Relaxed crystal structures

LiGaTe2 (P-42c), relaxed in r2SCAN+rVV10:
{"group": "P-42c", "cell": {"a": 6.285, "c": 11.83}, "sites": [["Li", "2f", 0.5, 0.5, 0], ["Li", "2b", 0.5, 0, 0.25], ["Ga", "2e", 0, 0, 0], ["Ga", "2d", 0, 0.5, 0.25], ["Te", "8n", 0.2404, 0.2546, 0.1235]]}

CaGa2Te4 (I-4), relaxed in r2SCAN+rVV10:
{"group": "I-4", "cell": {"a": 7.114, "c": 9.072}, "sites": [["Ca", "2a", 0, 0, 0], ["Ga", "2b", 0, 0, 0.5], ["Ga", "2c", 0, 0.5, 0.25], ["Te", "8g", 0.2783, 0.2881, 0.1564]]}
